Relaxed structures from a DFT study of interstitial C at the coherent twin boundary on (111) in Cu (Fm-3m)

They can include metastable forms and reference structures, such as a clean host or a free molecule. Learned potentials proposed many of the starting structures, and made any amorphous part.

A guest at one site (CCu192), relaxed in r2SCAN:
193
Lattice="7.5852 -4.3793 0 0 8.7586 0 0 0 33.0426" pbc="T T T"
Cu 5.051 -2.915 2.03
Cu 7.582 -2.92 2.019
Cu 3.79 -0.73 2.025
Cu 6.313 -0.729 2.03
Cu 2.532 1.46 2.019
Cu 5.064 1.464 2.03
Cu 1.265 3.644 2.025
Cu 6.324 3.649 2.025
Cu 3.801 3.65 2.03
Cu 0.002 5.829 2.03
Cu 2.527 5.829 2.03
Cu 1.265 8.023 2.019
Cu 5.049 -1.457 4.102
Cu 7.572 -1.452 4.079
Cu 1.265 0.728 4.057
Cu 3.808 0.735 4.079
Cu 6.321 0.728 4.094
Cu 2.542 2.927 4.079
Cu 5.065 2.922 4.102
Cu 7.584 2.902 4.079
Cu 1.265 5.098 4.102
Cu 3.793 5.107 4.094
Cu 6.307 5.114 4.079
Cu 2.53 7.281 4.079
Cu 2.601 -0.043 6.105
Cu 1.265 2.271 6.105
Cu 7.513 4.336 6.105
Cu 6.302 -2.18 6.169
Cu 5.074 -0.003 6.17
Cu 7.578 0.013 6.17
Cu 3.812 2.199 6.169
Cu 6.312 2.174 6.17
Cu 2.536 4.393 6.17
Cu 5.04 4.376 6.17
Cu 1.265 6.545 6.169
Cu 3.802 6.553 6.17
C 1.265 0.728 7.225
Cu 7.512 -2.879 8.345
Cu 3.811 -0.742 8.267
Cu 6.307 -0.718 8.264
Cu 7.581 1.439 8.264
Cu 2.602 1.5 8.345
Cu 5.076 1.463 8.264
Cu 6.303 3.637 8.267
Cu 1.265 3.668 8.267
Cu 3.807 3.661 8.264
Cu 2.534 5.818 8.264
Cu 5.038 5.842 8.264
Cu 1.265 7.942 8.345
Cu 5.047 0.01 10.342
Cu 7.58 -0.016 10.342
Cu 6.337 2.19 10.342
Cu 2.534 4.363 10.342
Cu 5.067 4.39 10.342
Cu 3.777 6.57 10.342
Cu 6.297 -2.177 10.361
Cu 2.534 -0.005 10.379
Cu 1.265 2.194 10.379
Cu 3.817 2.202 10.361
Cu 7.58 4.374 10.379
Cu 1.265 6.539 10.361
Cu 6.321 -3.646 12.419
Cu 5.048 -1.456 12.409
Cu 7.581 -1.464 12.419
Cu 1.265 0.728 12.433
Cu 3.794 0.733 12.419
Cu 6.321 0.728 12.399
Cu 2.534 2.916 12.419
Cu 5.066 2.923 12.409
Cu 1.265 5.097 12.409
Cu 3.793 5.107 12.399
Cu 0.005 7.294 12.419
Cu 2.525 7.294 12.419
Cu 7.584 -2.921 14.482
Cu 3.791 -0.731 14.474
Cu 6.319 -0.73 14.468
Cu 2.53 1.459 14.482
Cu 5.059 1.459 14.468
Cu 1.265 3.645 14.474
Cu 3.795 3.649 14.468
Cu 6.323 3.649 14.474
Cu 0 5.835 14.468
Cu 2.529 5.835 14.468
Cu 5.055 5.838 14.468
Cu 1.265 8.025 14.482
Cu 6.318 -2.19 16.532
Cu 2.529 -0.002 16.536
Cu 5.057 -0.002 16.53
Cu 1.265 2.188 16.536
Cu 3.796 2.19 16.532
Cu 6.322 2.188 16.53
Cu 0 4.377 16.53
Cu 2.529 4.377 16.53
Cu 5.057 4.378 16.53
Cu 1.265 6.564 16.532
Cu 3.793 6.567 16.53
Cu 0 8.757 16.536
Cu 5.056 -1.461 18.593
Cu 7.584 -1.461 18.59
Cu 1.265 0.728 18.592
Cu 3.794 0.729 18.59
Cu 6.321 0.728 18.589
Cu 2.53 2.918 18.59
Cu 5.058 2.918 18.593
Cu 1.265 5.106 18.593
Cu 3.793 5.107 18.589
Cu 6.32 5.108 18.59
Cu 0 7.296 18.59
Cu 2.529 7.296 18.59
Cu 3.792 -0.731 20.649
Cu 6.321 -0.731 20.65
Cu 0 1.458 20.648
Cu 2.529 1.458 20.648
Cu 5.058 1.458 20.65
Cu 1.265 3.647 20.649
Cu 3.793 3.648 20.65
Cu 6.322 3.648 20.649
Cu 0 5.837 20.65
Cu 2.529 5.837 20.65
Cu 5.057 5.837 20.65
Cu 1.265 8.027 20.648
Cu 6.321 -2.191 22.706
Cu 2.528 -0.002 22.707
Cu 5.057 -0.002 22.708
Cu 1.265 2.187 22.707
Cu 3.793 2.188 22.706
Cu 6.321 2.188 22.708
Cu 0.001 4.378 22.708
Cu 2.528 4.378 22.708
Cu 5.057 4.377 22.708
Cu 1.265 6.567 22.706
Cu 3.793 6.568 22.708
Cu 0.001 8.757 22.707
Cu 5.058 -1.462 24.772
Cu 1.265 0.728 24.772
Cu 3.793 0.728 24.77
Cu 6.321 0.728 24.769
Cu 0 2.918 24.77
Cu 2.529 2.918 24.77
Cu 5.056 2.917 24.772
Cu 1.265 5.109 24.772
Cu 3.793 5.107 24.769
Cu 6.321 5.107 24.77
Cu 0 7.297 24.77
Cu 2.529 7.297 24.77
Cu 6.322 -2.192 26.835
Cu 2.529 -0.002 26.835
Cu 5.057 -0.001 26.834
Cu 1.265 2.189 26.835
Cu 3.792 2.188 26.835
Cu 6.322 2.188 26.834
Cu 0 4.377 26.834
Cu 2.529 4.377 26.834
Cu 5.057 4.378 26.834
Cu 1.265 6.568 26.835
Cu 3.793 6.567 26.834
Cu 0 8.756 26.835
Cu 5.057 -2.92 28.892
Cu 3.794 -0.732 28.893
Cu 6.32 -0.732 28.892
Cu 0.001 1.458 28.891
Cu 2.528 1.458 28.891
Cu 5.057 1.459 28.892
Cu 1.265 3.648 28.893
Cu 3.794 3.647 28.892
Cu 6.321 3.647 28.893
Cu 0.001 5.836 28.892
Cu 2.528 5.836 28.892
Cu 1.265 8.027 28.891
Cu 6.321 -3.65 30.949
Cu 7.584 -1.462 30.949
Cu 1.265 0.728 30.949
Cu 3.793 0.729 30.949
Cu 2.53 2.917 30.949
Cu 0.001 7.296 30.949
Cu 2.528 7.296 30.949
Cu 5.056 -1.461 30.955
Cu 6.321 0.728 30.951
Cu 5.059 2.919 30.955
Cu 1.265 5.106 30.955
Cu 3.793 5.107 30.951
Cu 6.319 -2.19 33.012
Cu 2.528 -0.002 33.005
Cu 5.055 0.002 33.011
Cu 7.584 -0.005 33.011
Cu 1.265 2.187 33.005
Cu 3.795 2.189 33.012
Cu 6.325 2.188 33.011
Cu 2.531 4.374 33.011
Cu 5.059 4.381 33.011
Cu 1.265 6.565 33.012
Cu 3.789 6.567 33.011
Cu 0.001 8.757 33.005

A guest at one site (CCu192), relaxed in r2SCAN:
193
Lattice="7.5852 -4.3793 0 0 8.7586 0 0 0 33.0426" pbc="T T T"
Cu 7.584 -4.377 0.007
Cu 3.791 -2.187 0.006
Cu 6.321 -2.189 0.007
Cu 2.528 0.002 0.005
Cu 5.056 0.002 0.005
Cu 1.265 2.192 0.006
Cu 3.792 2.192 0.005
Cu 6.321 2.19 0.006
Cu 0 4.381 0.005
Cu 2.528 4.381 0.005
Cu 5.057 4.382 0.007
Cu 1.264 6.571 0.005
Cu 5.056 -2.917 2.065
Cu 1.264 -0.728 2.064
Cu 3.792 -0.727 2.065
Cu 6.321 -0.728 2.064
Cu 0 1.462 2.065
Cu 2.529 1.461 2.065
Cu 5.056 1.461 2.065
Cu 1.264 3.652 2.065
Cu 3.792 3.651 2.064
Cu 6.321 3.65 2.065
Cu 0 5.841 2.065
Cu 2.528 5.84 2.065
Cu 6.321 -3.648 4.121
Cu 2.528 -1.458 4.122
Cu 5.056 -1.457 4.123
Cu 1.264 0.731 4.123
Cu 3.792 0.732 4.125
Cu 6.321 0.732 4.122
Cu 0 2.922 4.123
Cu 2.528 2.922 4.122
Cu 5.056 2.921 4.123
Cu 1.264 5.111 4.125
Cu 3.792 5.111 4.123
Cu 0 7.3 4.123
Cu 3.792 -2.187 6.18
Cu 6.321 -2.188 6.18
Cu 0 0.002 6.18
Cu 2.528 0.001 6.181
Cu 5.057 0.002 6.181
Cu 7.584 0.002 6.181
Cu 1.264 2.192 6.18
Cu 3.792 2.192 6.181
Cu 6.321 2.191 6.18
Cu 2.528 4.38 6.181
Cu 5.056 4.381 6.18
Cu 1.264 6.571 6.181
Cu 5.056 -2.917 8.244
Cu 1.264 -0.728 8.245
Cu 3.793 -0.728 8.244
Cu 6.321 -0.728 8.245
Cu 0 1.462 8.244
Cu 2.528 1.461 8.244
Cu 5.056 1.462 8.244
Cu 1.263 3.652 8.244
Cu 3.792 3.651 8.245
Cu 6.321 3.651 8.244
Cu 0 5.841 8.244
Cu 2.528 5.84 8.244
Cu 7.584 -4.377 10.306
Cu 3.792 -2.187 10.308
Cu 6.321 -2.188 10.306
Cu 2.529 0.001 10.308
Cu 5.057 0.003 10.308
Cu 7.584 0.003 10.308
Cu 1.264 2.192 10.308
Cu 3.791 2.192 10.308
Cu 6.321 2.191 10.308
Cu 2.528 4.38 10.308
Cu 5.057 4.381 10.306
Cu 1.265 6.571 10.308
Cu 6.321 -3.648 12.363
Cu 2.53 -1.459 12.369
Cu 5.058 -1.457 12.363
Cu 7.584 -1.457 12.363
Cu 1.264 0.73 12.363
Cu 3.792 0.732 12.366
Cu 6.321 0.734 12.369
Cu 2.526 2.92 12.369
Cu 5.055 2.922 12.363
Cu 1.264 5.111 12.366
Cu 3.792 5.11 12.363
Cu 0.001 7.301 12.363
Cu 5.057 -2.918 14.419
Cu 7.584 -2.918 14.419
Cu 1.266 -0.729 14.426
Cu 3.796 -0.728 14.426
Cu 6.321 -0.725 14.426
Cu 2.526 1.458 14.426
Cu 5.054 1.465 14.426
Cu 3.79 3.65 14.426
Cu 1.26 3.651 14.426
Cu 6.321 3.652 14.419
Cu 0.002 5.845 14.426
Cu 2.53 5.837 14.426
Cu 3.795 -2.19 16.482
Cu 6.321 -2.184 16.475
Cu 0.003 0 16.475
Cu 2.535 -0.004 16.487
Cu 5.058 0.011 16.487
Cu 7.583 0.011 16.487
Cu 1.261 2.19 16.482
Cu 3.783 2.189 16.487
Cu 6.321 2.195 16.482
Cu 2.521 4.375 16.487
Cu 5.053 4.379 16.475
Cu 1.273 6.568 16.487
Cu 6.321 -3.648 18.513
Cu 5.055 -1.441 18.535
Cu 1.279 0.725 18.535
Cu 0.001 2.938 18.535
Cu 5.043 2.912 18.535
Cu 3.777 5.104 18.535
Cu 0.013 7.291 18.535
Cu 2.537 -1.463 18.559
Cu 3.792 0.732 18.552
Cu 6.321 0.742 18.559
Cu 2.519 2.916 18.559
Cu 1.264 5.111 18.552
Cu 4.983 -2.875 20.559
Cu 1.284 -0.74 20.627
Cu 3.783 -0.714 20.629
Cu 6.321 -0.705 20.627
Cu 5.049 1.446 20.629
Cu 0.073 1.504 20.559
Cu 2.545 1.463 20.629
Cu 3.772 3.64 20.627
Cu 6.321 3.567 20.559
Cu 1.273 3.665 20.629
Cu 0.007 5.826 20.629
Cu 2.511 5.842 20.629
C 6.321 -3.648 21.677
Cu 3.774 -2.177 22.721
Cu 2.546 -0.001 22.72
Cu 5.05 0.019 22.72
Cu 1.282 2.202 22.721
Cu 3.781 2.177 22.72
Cu 6.321 2.17 22.721
Cu 0.006 4.398 22.72
Cu 2.51 4.378 22.72
Cu 1.275 6.556 22.72
Cu 6.321 -2.101 22.788
Cu 0.075 -0.042 22.788
Cu 4.981 4.338 22.788
Cu 6.321 -3.648 24.836
Cu 2.523 -1.455 24.795
Cu 5.043 -1.447 24.817
Cu 1.28 0.738 24.817
Cu 3.792 0.732 24.804
Cu 6.321 0.725 24.795
Cu 0.013 2.932 24.817
Cu 2.534 2.925 24.795
Cu 5.053 2.905 24.817
Cu 1.264 5.111 24.804
Cu 3.776 5.117 24.817
Cu 0.003 7.284 24.817
Cu 3.791 -2.187 26.872
Cu 6.321 -2.184 26.874
Cu 0.003 0 26.874
Cu 2.533 -0.002 26.875
Cu 5.057 0.008 26.875
Cu 7.584 0.008 26.875
Cu 1.265 2.192 26.872
Cu 3.786 2.189 26.875
Cu 6.321 2.19 26.872
Cu 2.523 4.377 26.875
Cu 5.053 4.379 26.874
Cu 1.27 6.568 26.875
Cu 5.056 -2.917 28.931
Cu 1.264 -0.728 28.931
Cu 3.796 -0.728 28.933
Cu 6.321 -0.728 28.931
Cu 0 1.462 28.931
Cu 2.526 1.459 28.933
Cu 5.055 1.465 28.933
Cu 1.26 3.651 28.933
Cu 3.792 3.651 28.931
Cu 6.321 3.651 28.931
Cu 0.001 5.844 28.933
Cu 2.53 5.838 28.933
Cu 6.321 -3.648 30.989
Cu 2.528 -1.458 30.987
Cu 5.057 -1.459 30.992
Cu 7.584 -1.459 30.992
Cu 1.263 0.732 30.992
Cu 3.792 0.732 30.99
Cu 6.321 0.732 30.987
Cu 2.528 2.921 30.987
Cu 5.057 2.922 30.992
Cu 1.264 5.111 30.99
Cu 3.793 5.111 30.992
Cu -0.001 7.302 30.992

A guest at one site (CCu192), relaxed in r2SCAN:
193
Lattice="7.5852 -4.3793 0 0 8.7586 0 0 0 33.0426" pbc="T T T"
Cu 3.792 -2.188 0.001
Cu 6.32 -2.188 0.001
Cu 0 0.002 0.001
Cu 2.528 0.002 0.002
Cu 5.056 0.002 0.001
Cu 1.264 2.191 0.001
Cu 3.793 2.191 0.001
Cu 6.322 2.192 0.001
Cu 0 4.381 0.002
Cu 2.528 4.38 0.001
Cu 5.057 4.381 0.002
Cu 1.265 6.57 0.001
Cu 5.056 -2.917 2.059
Cu 7.584 -2.917 2.059
Cu 1.264 -0.728 2.06
Cu 3.793 -0.728 2.06
Cu 6.32 -0.728 2.059
Cu 2.528 1.461 2.06
Cu 5.058 1.462 2.059
Cu 1.264 3.65 2.059
Cu 3.792 3.65 2.059
Cu 6.321 3.651 2.059
Cu 0 5.841 2.059
Cu 2.528 5.839 2.059
Cu 6.321 -3.647 4.118
Cu 2.528 -1.459 4.117
Cu 5.057 -1.459 4.119
Cu 1.264 0.732 4.117
Cu 3.793 0.732 4.117
Cu 6.321 0.732 4.118
Cu -0.001 2.921 4.118
Cu 2.528 2.922 4.119
Cu 5.057 2.921 4.118
Cu 7.584 2.921 4.119
Cu 1.264 5.11 4.118
Cu 3.792 5.11 4.118
Cu 3.793 -2.189 6.175
Cu 6.321 -2.188 6.176
Cu -0.001 0.001 6.175
Cu 2.528 0.002 6.173
Cu 5.057 0.001 6.175
Cu 1.264 2.192 6.175
Cu 3.793 2.192 6.175
Cu 6.32 2.191 6.176
Cu 0 4.381 6.176
Cu 2.528 4.381 6.176
Cu 5.057 4.381 6.176
Cu 1.264 6.57 6.175
Cu 5.058 -2.918 8.239
Cu 1.264 -0.728 8.237
Cu 3.792 -0.728 8.237
Cu 6.322 -0.73 8.239
Cu 0 1.461 8.239
Cu 2.528 1.461 8.237
Cu 5.056 1.461 8.239
Cu 7.583 1.461 8.239
Cu 6.32 3.65 8.239
Cu 1.265 3.652 8.239
Cu 3.792 3.652 8.239
Cu 2.528 5.841 8.239
Cu 3.794 -2.188 10.3
Cu 6.323 -2.189 10.306
Cu 0 0 10.3
Cu 2.528 0.002 10.299
Cu 5.057 0 10.3
Cu 1.265 2.192 10.3
Cu 3.791 2.192 10.3
Cu 6.319 2.19 10.306
Cu 0 4.381 10.303
Cu 2.528 4.383 10.306
Cu 5.057 4.381 10.303
Cu 1.263 6.571 10.3
Cu 2.528 -1.458 12.355
Cu 5.059 -1.46 12.362
Cu 1.265 0.731 12.355
Cu 3.792 0.731 12.355
Cu 6.319 0.728 12.362
Cu 0.004 2.921 12.362
Cu 2.528 2.924 12.362
Cu 5.052 2.921 12.362
Cu 7.583 2.92 12.362
Cu 1.262 5.114 12.362
Cu 3.795 5.114 12.362
Cu 6.323 5.107 12.362
Cu 5.066 -2.921 14.423
Cu 3.796 -0.73 14.412
Cu 6.328 -0.735 14.423
Cu 0.003 1.459 14.418
Cu 2.528 1.465 14.412
Cu 5.053 1.459 14.418
Cu 7.576 1.458 14.423
Cu 6.314 3.645 14.423
Cu 1.266 3.66 14.423
Cu 3.79 3.66 14.423
Cu 2.528 5.844 14.418
Cu 1.261 8.028 14.412
Cu 2.528 0.002 16.449
Cu 3.806 -2.198 16.471
Cu 6.329 -2.193 16.495
Cu 5.072 -0.006 16.471
Cu 1.263 2.208 16.471
Cu 3.794 2.208 16.471
Cu 6.312 2.186 16.495
Cu 0 4.381 16.488
Cu 2.528 4.391 16.495
Cu 5.057 4.381 16.488
Cu 7.57 4.374 16.471
Cu 1.25 6.561 16.471
Cu 1.189 0.774 18.495
Cu 3.867 0.774 18.495
Cu 2.528 7.214 18.495
Cu 5.076 -1.469 18.562
Cu 7.575 -1.444 18.565
Cu 6.338 0.733 18.565
Cu 2.528 2.943 18.562
Cu 5.067 2.935 18.565
Cu 7.566 2.91 18.562
Cu 1.257 5.095 18.565
Cu 3.8 5.095 18.565
Cu 6.303 5.113 18.565
C 2.528 0.002 19.609
Cu 7.566 -2.907 20.659
Cu 3.867 -0.771 20.725
Cu 6.338 -0.731 20.657
Cu 7.574 1.447 20.657
Cu 2.528 1.547 20.725
Cu 5.076 1.472 20.659
Cu 6.303 3.649 20.657
Cu 1.257 3.667 20.657
Cu 3.799 3.667 20.657
Cu 2.528 5.818 20.659
Cu 5.067 5.826 20.657
Cu 1.19 7.987 20.725
Cu 6.313 -2.184 22.726
Cu 5.072 0.008 22.749
Cu 1.251 2.201 22.749
Cu 3.806 2.201 22.749
Cu 6.328 2.195 22.726
Cu 0 4.381 22.733
Cu 2.528 4.372 22.726
Cu 5.057 4.381 22.733
Cu 7.57 4.387 22.749
Cu 1.262 6.554 22.749
Cu 3.795 6.554 22.749
Cu 2.528 0.002 22.768
Cu 6.315 -3.642 24.803
Cu 5.054 -1.457 24.806
Cu 7.577 -1.456 24.803
Cu 1.261 0.733 24.81
Cu 3.795 0.733 24.81
Cu 6.327 0.737 24.803
Cu 2.528 2.918 24.806
Cu 5.065 2.924 24.803
Cu 1.266 5.102 24.803
Cu 3.791 5.102 24.803
Cu 0.002 7.302 24.806
Cu 2.528 7.297 24.81
Cu 7.583 -4.377 26.867
Cu 3.793 -2.19 26.867
Cu 6.32 -2.188 26.87
Cu 2.528 0.002 26.872
Cu 5.059 0.002 26.867
Cu 1.262 2.193 26.867
Cu 3.794 2.193 26.867
Cu 6.322 2.192 26.87
Cu 0 4.381 26.871
Cu 2.528 4.38 26.87
Cu 5.057 4.381 26.871
Cu 1.264 6.568 26.867
Cu 5.057 -2.918 28.927
Cu 1.263 -0.729 28.925
Cu 3.793 -0.729 28.925
Cu 6.321 -0.729 28.927
Cu 0 1.461 28.927
Cu 2.528 1.462 28.925
Cu 5.056 1.461 28.927
Cu 1.265 3.651 28.927
Cu 3.792 3.651 28.927
Cu 6.321 3.65 28.927
Cu 0 5.841 28.927
Cu 2.528 5.841 28.927
Cu 6.321 -3.647 30.986
Cu 2.528 -1.457 30.984
Cu 5.057 -1.459 30.986
Cu 1.265 0.731 30.984
Cu 3.791 0.731 30.984
Cu 6.321 0.732 30.986
Cu -0.001 2.921 30.986
Cu 2.528 2.922 30.986
Cu 5.057 2.921 30.986
Cu 1.264 5.11 30.986
Cu 3.792 5.11 30.986
Cu -0.001 7.3 30.986
